Relaxed surfaces of Mn2V2C3 (R-3m)

Miller indices refer to the conventional cell with roughly a = 2.9 Å, c = 26.2 Å. A slab's termination, or an adsorbate's site, needn't be the most stable one. Unless it was free, the lattice is the bulk crystal's, which may come from another functional.

A (10-17) slab (30 C, 20 Mn and 20 V atoms), relaxed in PBEsol:
70
Lattice="2.8762 0 0 0 21.2478 0 0 0 23.4099" pbc="T T F"
C 0 9.066 7.391
C 1.438 19.69 7.391
C 1.438 1.372 7.465
C 1.438 4.312 7.507
Mn 1.438 7.85 7.524
C 0 11.996 7.465
C 0 14.936 7.507
Mn 0 18.474 7.524
V 1.438 10.564 7.598
V 0 21.188 7.598
V 0 2.791 7.681
V 1.438 13.415 7.681
Mn 0 5.449 7.838
Mn 1.438 16.073 7.838
Mn 0 9.18 9.394
Mn 1.438 19.804 9.394
V 1.438 1.248 9.604
C 0 2.711 9.61
C 0 5.687 9.649
C 1.438 10.383 9.57
V 0 11.872 9.604
C 1.438 13.335 9.61
C 1.438 16.311 9.649
C 0 21.007 9.57
V 1.438 4.195 9.676
V 0 14.819 9.676
Mn 1.438 6.895 9.876
Mn 0 17.519 9.876
Mn 1.438 10.542 11.458
Mn 0 21.166 11.458
C 1.438 1.107 11.658
V 0 2.619 11.659
C 1.438 4.088 11.705
C 0 11.731 11.658
V 1.438 13.243 11.659
C 0 14.712 11.705
V 0 5.557 11.75
C 1.438 7.069 11.752
V 1.438 16.181 11.75
C 0 17.692 11.752
Mn 0 8.257 11.952
Mn 1.438 18.881 11.952
Mn 1.438 1.281 13.534
Mn 0 11.905 13.534
V 1.438 3.981 13.734
V 0 14.605 13.734
C 0 2.489 13.761
C 0 5.465 13.8
V 1.438 6.928 13.806
C 0 8.417 13.84
C 1.438 13.113 13.761
C 1.438 16.088 13.8
V 0 17.552 13.806
C 1.438 19.041 13.84
Mn 1.438 9.62 14.016
Mn 0 20.244 14.016
Mn 0 2.727 15.571
Mn 1.438 13.351 15.571
V 0 5.385 15.729
V 1.438 16.009 15.729
V 0 8.236 15.812
V 1.438 18.859 15.812
Mn 1.438 0.326 15.886
C 1.438 3.864 15.903
C 1.438 6.804 15.945
Mn 0 10.95 15.886
C 0 14.487 15.903
C 0 17.428 15.945
C 1.438 9.734 16.019
C 0 20.358 16.019

A (1 0 -1 10) slab (36 C, 24 Mn and 24 V atoms), relaxed in PBEsol:
84
Lattice="2.8762 0 0 0 24.3331 0 0 0 24.6116" pbc="T T F"
C 0 0.886 7.219
C 0 13.052 7.219
Mn 1.438 2.036 7.339
Mn 1.438 14.203 7.339
C 0 10.176 7.679
V 1.438 11.597 7.659
C 0 22.343 7.679
V 1.438 23.764 7.659
C 0 7.29 8.085
V 1.438 8.8 8.05
C 0 19.457 8.085
V 1.438 20.967 8.05
Mn 1.438 6.104 8.371
Mn 1.438 18.271 8.371
C 1.438 2.71 9.051
C 1.438 14.876 9.051
Mn 0 3.937 9.155
Mn 0 16.104 9.155
V 0 1.206 9.376
V 0 13.373 9.376
C 1.438 11.884 9.566
C 1.438 24.05 9.566
V 0 10.435 9.814
V 0 22.601 9.814
Mn 0 7.73 10.038
C 1.438 8.953 10.023
Mn 0 19.897 10.038
C 1.438 21.119 10.023
C 0 4.371 10.947
Mn 1.438 5.589 10.943
C 0 16.537 10.947
Mn 1.438 17.756 10.943
V 1.438 2.893 11.178
V 1.438 15.06 11.178
C 0 1.439 11.391
C 0 13.606 11.391
V 1.438 12.144 11.597
V 1.438 24.311 11.597
Mn 1.438 9.436 11.855
C 0 10.647 11.854
Mn 1.438 21.602 11.855
C 0 22.813 11.854
C 1.438 6.083 12.758
Mn 0 7.295 12.756
C 1.438 18.25 12.758
Mn 0 19.461 12.756
V 0 4.586 13.015
V 0 16.753 13.015
C 1.438 3.125 13.22
C 1.438 15.291 13.22
V 0 1.671 13.434
V 0 13.837 13.434
C 1.438 0.193 13.665
Mn 0 11.141 13.668
C 1.438 12.36 13.665
Mn 0 23.308 13.668
C 0 7.778 14.588
Mn 1.438 9 14.574
C 0 19.944 14.588
Mn 1.438 21.167 14.574
V 1.438 6.296 14.798
V 1.438 18.462 14.798
C 0 4.847 15.045
C 0 17.013 15.045
V 1.438 3.358 15.236
V 1.438 15.524 15.236
Mn 1.438 0.627 15.456
Mn 1.438 12.793 15.456
C 0 1.854 15.561
C 0 14.021 15.561
Mn 0 10.626 16.24
Mn 0 22.793 16.24
C 1.438 9.44 16.526
C 1.438 21.607 16.526
V 0 7.93 16.561
V 0 20.097 16.561
C 1.438 6.554 16.932
C 1.438 18.721 16.932
V 0 5.133 16.952
V 0 17.3 16.952
Mn 0 2.528 17.273
Mn 0 14.694 17.273
C 1.438 3.678 17.393
C 1.438 15.845 17.393

A (0001) slab (6 C, 4 Mn and 4 V atoms, net moment 1.1 μB), relaxed in PBEsol:
14
Lattice="2.8762 0 0 -1.4381 2.4908 0 0 0 30.1443" pbc="T T F"
Mn 0 0 7.291
C 0 1.661 8.126
V 1.438 0.83 9.416
C 0 0 10.623
V 0 1.661 11.841
C 1.438 0.83 13.096
Mn 0 0 13.973
Mn 0 1.661 16.171
C 1.438 0.83 17.049
V 0 0 18.303
C 0 1.661 19.521
V 1.438 0.83 20.729
C 0 0 22.018
Mn 0 1.661 22.854

A (10-14) slab (30 C, 20 Mn and 20 V atoms), relaxed in PBEsol:
70
Lattice="2.8762 0 0 0 18.9861 0 0 0 26.2197" pbc="T T F"
Mn 0 6.276 7.754
C 1.438 7.453 7.753
Mn 0 15.77 7.754
C 1.438 16.946 7.753
V 0 8.891 8.256
V 0 18.384 8.256
C 1.438 0.803 8.404
C 1.438 10.296 8.404
V 0 2.143 8.907
V 0 11.636 8.907
C 1.438 3.643 8.996
C 1.438 13.136 8.996
Mn 0 4.701 9.512
Mn 0 14.194 9.512
Mn 1.438 7.174 9.744
Mn 1.438 16.667 9.744
C 0 8.314 10.147
C 0 17.807 10.147
V 1.438 0.266 10.487
V 1.438 9.759 10.487
C 0 1.696 10.781
C 0 11.189 10.781
V 1.438 3.14 11.141
V 1.438 12.633 11.141
C 0 4.594 11.398
C 0 14.087 11.398
Mn 1.438 5.715 11.873
Mn 1.438 15.208 11.873
Mn 0 8.098 12.029
Mn 0 17.591 12.029
C 1.438 9.209 12.473
C 1.438 18.702 12.473
V 0 1.196 12.764
V 0 10.689 12.764
C 1.438 2.614 13.11
C 1.438 12.107 13.11
V 0 4.032 13.456
V 0 13.525 13.456
C 1.438 5.513 13.747
C 1.438 15.006 13.747
Mn 0 6.624 14.191
Mn 0 16.117 14.191
Mn 1.438 9.006 14.346
Mn 1.438 18.499 14.346
C 0 0.635 14.822
C 0 10.128 14.822
V 1.438 2.088 15.079
V 1.438 11.581 15.079
C 0 3.533 15.439
C 0 13.026 15.439
V 1.438 4.962 15.733
V 1.438 14.456 15.733
C 0 6.408 16.073
C 0 15.901 16.073
Mn 1.438 7.547 16.476
Mn 1.438 17.04 16.476
Mn 0 0.528 16.708
Mn 0 10.021 16.708
C 1.438 1.586 17.223
C 1.438 11.079 17.223
V 0 3.086 17.313
V 0 12.579 17.313
C 1.438 4.426 17.816
C 1.438 13.919 17.816
V 0 5.831 17.964
V 0 15.324 17.964
C 1.438 7.268 18.466
Mn 0 8.445 18.466
C 1.438 16.761 18.466
Mn 0 17.938 18.466
